Relaxed surfaces of Zr32N27O9 (P31m)

Miller indices refer to the conventional cell with roughly a = 11.2 Å, c = 7.9 Å. A slab's termination, or an adsorbate's site, needn't be the most stable one. Unless it was free, the lattice is the bulk crystal's, which may come from another functional.

A (2-1-11) slab with H added as an adsorbate (HN54O18Zr64), relaxed in r2SCAN with the first 68 atoms held:
137
Lattice="13.6786 0 0 -0.0478 13.6786 0 0 0 22.0174" pbc="T T F"
N 9.082 9.114 6.13
N 2.245 2.253 6.179
O 6.81 6.834 6.167
N 13.606 13.653 6.182
N 6.697 2.331 6.324
N 4.574 4.59 6.322
N 13.653 4.557 6.284
N 9.081 4.705 6.333
N 2.308 6.705 6.324
N 11.369 6.795 6.308
N 4.673 9.098 6.333
N 6.755 11.393 6.308
N 11.393 11.433 6.301
N 4.51 13.669 6.284
Zr 6.755 0.082 6.425
Zr 4.455 2.301 6.44
O 11.511 2.289 6.372
Zr 2.286 4.463 6.44
Zr 11.277 4.559 6.363
Zr 0.058 6.755 6.425
Zr 11.258 9.134 6.447
O 13.498 9.135 6.417
Zr 4.519 11.293 6.363
Zr 9.095 11.29 6.447
O 2.248 11.519 6.372
O 9.088 13.53 6.417
Zr 2.246 0.072 6.482
Zr 0.064 2.246 6.482
Zr 6.881 4.459 6.451
Zr 4.435 6.896 6.451
Zr 9.087 6.918 6.468
Zr 6.886 9.112 6.468
Zr 13.629 11.484 6.482
Zr 11.437 13.669 6.482
Zr 6.815 2.202 8.533
N 11.34 4.529 8.527
Zr 9.187 4.644 8.522
Zr 2.179 6.822 8.533
Zr 9.034 9.065 8.543
Zr 4.612 9.204 8.522
N 4.49 11.356 8.527
N 6.857 0.011 8.595
N 11.292 0.029 8.577
Zr 2.192 2.199 8.567
N 4.549 2.305 8.611
N 13.661 2.334 8.616
O 6.856 4.458 8.62
N 2.289 4.557 8.611
N 9.175 6.797 8.636
Zr 11.452 6.781 8.604
N -0.013 6.857 8.595
O 4.434 6.872 8.62
N 11.392 9.114 8.609
Zr 13.639 9.05 8.615
N 6.765 9.199 8.636
N -0.01 11.292 8.577
N 9.074 11.424 8.609
Zr 6.741 11.476 8.604
N 2.286 13.669 8.616
Zr 9.002 13.67 8.615
O 9.098 2.313 8.708
Zr 11.467 2.258 8.659
Zr 4.535 4.551 8.675
Zr 13.609 4.623 8.66
O 2.281 9.106 8.708
Zr 2.218 11.475 8.659
Zr 11.432 11.472 8.654
Zr 4.576 13.625 8.66
Zr 6.809 0.071 10.834
Zr 13.653 2.287 10.803
Zr -0.003 6.813 10.838
N 9.097 9.113 10.845
Zr 13.62 11.431 10.813
Zr 11.379 13.649 10.817
Zr 2.242 13.662 10.8
N 11.44 2.242 10.878
O 2.263 2.276 10.873
N 6.83 2.305 10.862
Zr 4.528 2.366 10.908
Zr 2.339 4.543 10.921
N 4.555 4.577 10.936
Zr 6.759 4.601 10.921
O 9.032 4.588 10.88
N 2.259 6.835 10.869
Zr 4.57 6.774 10.906
Zr 9.092 6.946 10.857
O 11.385 6.924 10.942
O 4.561 9.041 10.877
Zr 6.926 9.07 10.854
Zr 11.286 9.148 10.859
N 13.628 9.114 10.872
Zr 9.116 11.308 10.861
N 2.213 11.446 10.888
N 9.06 13.656 10.864
N 4.538 0.088 10.983
Zr 9.181 2.284 10.975
N 0.062 4.54 10.982
N 6.852 6.859 11.044
Zr 2.251 9.181 10.978
O 6.838 11.415 10.992
N 11.353 11.381 11
N 0.03 0.029 11.101
Zr 4.601 0.12 13.044
Zr 9.12 0.105 13.025
Zr 11.309 2.294 12.999
Zr 9.159 4.478 13.017
Zr 0.053 4.622 13.044
N 9.172 6.68 13.049
Zr 0.075 9.135 13.033
Zr 4.444 9.142 13.017
Zr 2.262 11.316 13.001
N 4.703 2.245 13.138
Zr 6.949 2.314 13.053
O 13.527 2.293 13.093
Zr 4.507 4.537 13.102
N 2.205 4.72 13.136
N 13.575 6.796 13.122
Zr 2.272 6.957 13.051
N 11.498 9.125 13.114
N 6.645 9.199 13.075
Zr 6.954 11.33 13.081
Zr 11.289 11.358 13.1
N 9.044 11.534 13.13
O 2.261 13.535 13.101
Zr 13.612 13.661 13.143
N 11.47 0.01 13.197
N 6.893 4.62 13.203
N 4.59 6.898 13.195
Zr 6.887 6.901 13.153
N -0.024 11.472 13.195
N 6.733 13.626 13.165
O 11.417 4.479 13.345
N 9.156 2.322 13.392
Zr 11.276 7.071 13.387
N 2.284 9.162 13.394
O 4.49 11.421 13.384
H 11.378 6.932 15.29

A (2-1-11) slab with H added as an adsorbate (HN54O18Zr64), relaxed in r2SCAN with the first 68 atoms held:
137
Lattice="13.6786 0 0 -0.0478 13.6786 0 0 0 22.0174" pbc="T T F"
N 9.152 2.315 6.136
N 2.283 9.16 6.136
O 11.419 4.499 6.153
O 4.459 11.434 6.153
N 11.49 0.024 6.334
N 6.884 4.595 6.329
N 4.571 6.9 6.329
N 11.506 9.104 6.326
N -0.017 11.49 6.334
N 9.063 11.538 6.326
N 4.703 2.221 6.384
O 13.53 2.308 6.433
Zr 4.518 4.534 6.442
N 2.204 4.711 6.384
N 9.169 6.659 6.398
N 13.6 6.788 6.377
Zr 6.884 6.908 6.392
N 6.627 9.192 6.398
Zr 11.297 11.337 6.426
O 2.261 13.538 6.433
N 6.741 13.624 6.377
Zr 13.607 13.655 6.404
Zr 4.608 0.085 6.501
Zr 9.124 0.102 6.487
Zr 6.946 2.287 6.471
Zr 11.308 2.298 6.521
Zr 9.123 4.471 6.502
Zr 0.069 4.608 6.501
Zr 2.263 6.954 6.471
Zr 11.295 7.018 6.456
Zr 0.07 9.124 6.487
Zr 4.439 9.139 6.502
Zr 2.259 11.316 6.521
Zr 6.979 11.32 6.456
N 0.037 0.038 8.525
N 4.537 0.088 8.589
N 11.406 2.247 8.638
N 6.853 2.302 8.645
Zr 9.193 2.271 8.554
Zr 4.562 2.365 8.572
N 0.072 4.538 8.589
Zr 2.349 4.57 8.572
N 4.563 4.579 8.649
Zr 6.754 4.641 8.614
Zr 4.617 6.77 8.614
N 2.278 6.861 8.645
N 6.831 6.854 8.591
Zr 9.051 6.924 8.609
O 11.396 6.901 8.644
Zr 6.892 9.075 8.609
Zr 2.239 9.2 8.554
Zr 11.295 9.167 8.551
Zr 9.127 11.327 8.551
N 2.207 11.414 8.638
O 6.861 11.42 8.644
N 11.35 11.39 8.614
Zr 6.788 0.01 8.708
N 9.122 0.006 8.656
O 2.293 2.301 8.685
Zr 13.626 2.265 8.707
O 9.01 4.554 8.664
Zr -0.014 6.788 8.708
O 4.523 9.026 8.664
N -0.026 9.122 8.656
N 9.085 9.117 8.685
Zr 13.599 11.48 8.704
Zr 2.218 13.634 8.707
Zr 11.432 13.639 8.704
Zr 11.416 2.293 10.835
Zr 0.019 9.069 10.85
Zr 2.232 11.421 10.84
Zr 9.069 0.05 10.85
Zr 2.211 2.222 10.945
Zr 6.854 2.202 10.922
N 4.56 2.311 10.906
O 9.117 2.315 10.871
N 13.636 2.326 10.904
O 6.82 4.499 10.92
N 2.278 4.569 10.919
Zr 4.547 4.586 10.871
Zr 13.606 4.606 10.856
N 9.152 6.784 10.9
Zr 11.415 6.798 10.906
Zr 2.184 6.859 10.907
O 4.442 6.875 10.943
O 2.287 9.12 10.873
N 11.399 9.116 10.923
N 6.751 9.175 10.901
Zr 6.78 11.441 10.917
N 9.081 11.43 10.923
Zr 11.384 11.424 10.854
N 2.285 13.643 10.902
Zr 4.567 13.657 10.86
N 11.328 0.017 10.989
N 11.353 4.536 11.049
Zr 9.137 4.599 11.002
N 13.643 6.856 10.994
Zr 4.573 9.129 10.956
Zr 9.027 9.052 10.972
N -0.024 11.331 10.986
N 6.815 13.662 10.98
N 4.504 11.339 11.096
Zr 2.241 0.073 13.022
Zr 0.059 2.239 13.023
Zr 6.88 9.073 13.042
Zr 13.636 11.48 13.041
Zr 11.427 13.674 13.039
Zr 6.783 0.087 13.103
Zr 4.459 2.29 13.062
O 11.503 2.274 13.128
Zr 2.249 4.455 13.075
Zr 6.918 4.489 13.077
Zr 0.028 6.771 13.105
Zr 9.083 6.91 13.057
N 4.659 9.083 13.051
Zr 11.256 9.132 13.066
O 13.49 9.13 13.089
Zr 9.082 11.28 13.07
O 2.238 11.514 13.143
O 9.074 13.523 13.096
N 6.689 2.341 13.155
N 4.542 4.644 13.155
Zr 11.259 4.566 13.173
N 13.645 4.569 13.222
N 9.079 4.695 13.224
N 2.264 6.694 13.162
N 11.372 6.796 13.21
Zr 4.524 11.337 13.174
N 6.745 11.371 13.216
N 11.395 11.437 13.203
N 4.522 13.645 13.229
N 2.244 2.259 13.33
O 6.85 6.815 13.339
N 13.598 13.649 13.335
Zr 4.34 6.864 13.404
N 9.077 9.103 13.39
H 4.457 6.86 15.31
